Relaxed structures: P42/mnm TiO2(110) on P21/m HfS3(001)

3 cells of TiO2(110) on 3 of HfS3(001), with [1-10] along [1-10]; the film is strained by −0.7% and −3.9% in the plane and +0.4% along its normal. The learned potential PET-MAD placed the film on the substrate, for up to three pairs of terminations. DFT then relaxed up to 6 Å on each side of the interface, with the rest of the substrate held and the rest of the film rigid, and the same atoms of each slab alone.

The interface (18 Hf, 72 O, 54 S and 36 Ti atoms), relaxed in r2SCAN+rVV10:
180
Lattice="3.5909 5.0957 0 -7.1818 5.0957 0 0 0 60.48" pbc="T T F"
S -2.698 1.917 7.634
S 0.893 1.917 7.634
S -6.282 4.937 7.624
S -2.692 4.937 7.624
S 0.899 4.937 7.624
S -2.698 7.012 7.634
Hf -0.899 0.877 9.183
Hf -4.49 5.973 9.183
Hf -0.899 5.973 9.183
S -4.49 3.425 10.084
S -0.899 3.425 10.084
S -4.49 8.521 10.084
S -6.285 5.97 11.031
S -2.694 5.97 11.031
S 0.897 5.97 11.031
Hf -2.693 3.424 11.928
Hf 0.898 3.423 11.928
Hf -2.693 8.519 11.928
S -0.898 2.38 13.474
S -4.489 4.452 13.489
S -0.898 4.452 13.489
S 2.693 4.452 13.489
S -4.489 7.475 13.474
S -0.898 7.475 13.474
S -2.693 3.098 16.547
S 0.898 3.098 16.547
S -6.284 6.12 16.531
S -2.693 6.12 16.531
S 0.898 6.12 16.531
S -2.693 8.193 16.547
Hf -0.898 2.054 18.092
Hf -4.489 7.149 18.092
Hf -0.898 7.149 18.092
S -4.489 4.603 18.994
S -0.898 4.603 18.994
S 2.693 4.603 18.994
S -2.693 2.053 19.945
S 0.898 2.053 19.945
S -2.693 7.149 19.945
Hf -6.284 4.602 20.847
Hf -2.693 4.602 20.847
Hf 0.898 4.602 20.847
S -4.489 3.558 22.392
S -0.898 3.558 22.392
S -4.489 5.631 22.408
S -0.898 5.631 22.408
S 2.693 5.631 22.408
S -4.489 8.654 22.392
S -2.693 2.203 25.45
S 0.898 2.203 25.45
S -2.693 7.299 25.45
S -2.693 4.276 25.465
S 0.898 4.276 25.465
S -2.693 9.372 25.465
Hf -4.489 3.232 27.011
Hf -0.898 3.232 27.011
Hf -4.489 8.328 27.011
S -0.899 0.687 27.899
S -4.479 5.788 27.912
S -0.906 5.776 27.914
S -2.69 3.236 28.865
S 0.896 3.233 28.863
S -2.695 8.326 28.862
Hf -6.285 5.781 29.754
Hf -2.693 5.783 29.779
Hf 0.896 5.784 29.757
S -0.871 1.708 31.294
S -4.502 4.725 31.275
S 2.667 4.727 31.253
S -0.886 6.832 31.296
S -0.902 4.752 31.381
S -4.483 6.804 31.383
O 1.19 6.788 33.94
O -7.155 5.129 33.958
O -1.203 8.494 33.959
Ti -1.195 0.857 35.021
Ti -3.581 2.561 35.015
Ti -5.982 4.251 35.033
O -0.086 2.452 35.092
O -2.47 4.148 35.089
O 1.288 4.359 35.082
O -4.857 5.838 35.099
O -1.116 6.068 35.089
O -3.515 7.766 35.096
Ti 1.79 2.544 35.446
Ti -0.59 4.265 35.441
Ti -2.986 5.96 35.453
O 0 0.014 36.528
O -2.392 1.706 36.52
O -4.784 3.406 36.528
O 1.796 2.558 37.239
O -0.592 4.262 37.235
O -2.987 5.958 37.243
Ti 0.003 0.012 38.376
Ti -2.391 1.71 38.37
Ti -4.784 3.409 38.374
O -0.476 1.879 38.497
O -2.867 3.575 38.495
O 1.679 4.942 38.497
O -5.262 5.275 38.497
O -0.714 6.64 38.498
O -3.11 8.339 38.496
Ti 0.601 3.41 38.618
Ti -1.791 5.108 38.622
Ti -4.187 6.807 38.623
O 1.8 2.562 39.806
O -0.594 4.26 39.806
O -2.988 5.959 39.806
O 0.002 0.01 40.492
O -2.392 1.708 40.492
O -4.786 3.407 40.492
Ti -1.193 0.862 41.778
O -0.103 2.41 41.778
Ti -3.587 2.56 41.778
Ti 1.799 2.56 41.777
O -2.497 4.109 41.778
Ti -5.981 4.259 41.778
Ti -0.595 4.258 41.777
O 1.306 4.409 41.778
O -4.891 5.807 41.778
Ti -2.989 5.957 41.777
O -1.088 6.107 41.778
O -3.482 7.806 41.778
O 0.004 0.014 43.064
O -2.39 1.712 43.064
O -4.784 3.411 43.064
O 1.797 2.558 43.75
O -0.597 4.256 43.75
O -2.991 5.955 43.75
Ti 0.004 0.012 45.034
Ti -2.39 1.71 45.034
O -0.49 1.861 45.036
Ti -4.784 3.409 45.034
Ti 0.603 3.409 45.035
O -2.884 3.559 45.036
O 1.693 4.958 45.035
Ti -1.791 5.108 45.035
O -5.278 5.258 45.036
O -0.701 6.657 45.035
Ti -4.185 6.807 45.035
O -3.095 8.355 45.035
O 1.8 2.562 46.321
O -0.594 4.26 46.321
O -2.988 5.959 46.321
O 0.002 0.01 47.007
O -2.392 1.708 47.007
O -4.786 3.407 47.007
Ti -1.19 0.864 48.177
Ti -3.584 2.562 48.177
Ti -5.978 4.261 48.177
O -0.117 2.394 48.328
O -2.511 4.092 48.328
O 1.32 4.427 48.348
O -4.905 5.791 48.328
O -1.073 6.126 48.348
O -3.467 7.824 48.348
Ti 1.802 2.559 48.475
Ti -0.592 4.257 48.475
Ti -2.986 5.956 48.475
O 0.008 0.021 49.555
O -2.386 1.719 49.555
O -4.78 3.418 49.555
O 1.787 2.543 50.318
O -0.607 4.241 50.318
O -3.001 5.94 50.318
Ti 0.004 0.007 51.336
Ti -2.39 1.706 51.336
Ti -4.784 3.404 51.336
O -0.517 1.813 51.725
O -2.911 3.512 51.725
O 1.715 4.985 51.682
O -5.305 5.21 51.725
O -0.679 6.684 51.682
O -3.073 8.382 51.682
Ti 0.611 3.394 51.833
Ti -1.783 5.092 51.833
Ti -4.177 6.791 51.833
O -0.585 4.258 52.902
O -2.979 5.956 52.902
O -5.373 7.655 52.902

The strained slab of P42/mnm TiO2(110) alone (72 O and 36 Ti atoms), relaxed in r2SCAN+rVV10:
108
Lattice="3.5909 5.0957 0 -7.1818 5.0957 0 0 0 32" pbc="T T F"
O 0.007 0.017 6.508
O -2.387 1.716 6.508
O -4.781 3.414 6.508
Ti -1.186 0.867 7.578
Ti -3.581 2.563 7.579
Ti -5.973 4.265 7.578
O -0.072 2.458 7.684
O -2.469 4.157 7.683
O 1.281 4.379 7.693
O -4.862 5.857 7.686
O -1.11 6.075 7.694
O -3.504 7.774 7.692
Ti 1.804 2.572 8.054
Ti -0.596 4.263 8.054
Ti -2.988 5.965 8.054
O 0.005 0.023 9.1
O -2.387 1.725 9.1
O -4.782 3.421 9.1
O 1.798 2.567 9.84
O -0.597 4.263 9.84
O -2.99 5.963 9.84
Ti 0.005 0.021 10.943
Ti -2.388 1.721 10.944
Ti -4.784 3.418 10.944
O -0.475 1.885 11.085
O -2.87 3.584 11.086
O 1.678 4.95 11.079
O -5.263 5.282 11.085
O -0.715 6.648 11.079
O -3.109 8.347 11.08
Ti 0.602 3.42 11.222
Ti -1.792 5.118 11.223
Ti -4.186 6.816 11.222
O 1.799 2.57 12.401
O -0.595 4.268 12.401
O -2.989 5.967 12.401
O 0.001 0.018 13.087
O -2.393 1.716 13.087
O -4.787 3.415 13.087
Ti -1.193 0.87 14.373
O -0.103 2.418 14.373
Ti -3.587 2.568 14.373
Ti 1.799 2.568 14.372
O -2.497 4.117 14.373
Ti -5.981 4.267 14.373
Ti -0.595 4.266 14.372
O 1.305 4.417 14.373
O -4.891 5.815 14.373
Ti -2.989 5.965 14.372
O -1.089 6.115 14.373
O -3.483 7.814 14.373
O 0.004 0.022 15.659
O -2.39 1.72 15.659
O -4.784 3.419 15.659
O 1.796 2.566 16.345
O -0.598 4.264 16.345
O -2.992 5.963 16.345
Ti 0.003 0.02 17.629
Ti -2.391 1.718 17.629
O -0.49 1.869 17.631
Ti -4.785 3.417 17.629
Ti 0.602 3.417 17.63
O -2.884 3.567 17.631
O 1.692 4.966 17.63
Ti -1.792 5.116 17.63
O -5.278 5.266 17.631
O -0.702 6.665 17.63
Ti -4.186 6.815 17.63
O -3.096 8.363 17.63
O 1.799 2.57 18.916
O -0.595 4.268 18.916
O -2.989 5.967 18.916
O 0.001 0.018 19.602
O -2.393 1.716 19.602
O -4.787 3.415 19.602
Ti -1.191 0.872 20.772
Ti -3.584 2.57 20.772
Ti -5.978 4.269 20.772
O -0.118 2.402 20.923
O -2.512 4.1 20.923
O 1.32 4.435 20.943
O -4.906 5.799 20.923
O -1.074 6.134 20.943
O -3.468 7.832 20.943
Ti 1.801 2.567 21.07
Ti -0.593 4.265 21.07
Ti -2.987 5.964 21.07
O 0.007 0.029 22.15
O -2.387 1.727 22.15
O -4.781 3.426 22.15
O 1.786 2.551 22.913
O -0.608 4.249 22.913
O -3.002 5.948 22.913
Ti 0.003 0.015 23.93
Ti -2.391 1.714 23.93
Ti -4.785 3.412 23.93
O -0.517 1.821 24.32
O -2.911 3.52 24.32
O 1.715 4.993 24.277
O -5.305 5.218 24.32
O -0.68 6.692 24.277
O -3.073 8.39 24.277
Ti 0.61 3.402 24.428
Ti -1.784 5.1 24.428
Ti -4.178 6.799 24.428
O 1.808 2.567 25.497
O -0.586 4.266 25.497
O -2.98 5.964 25.497
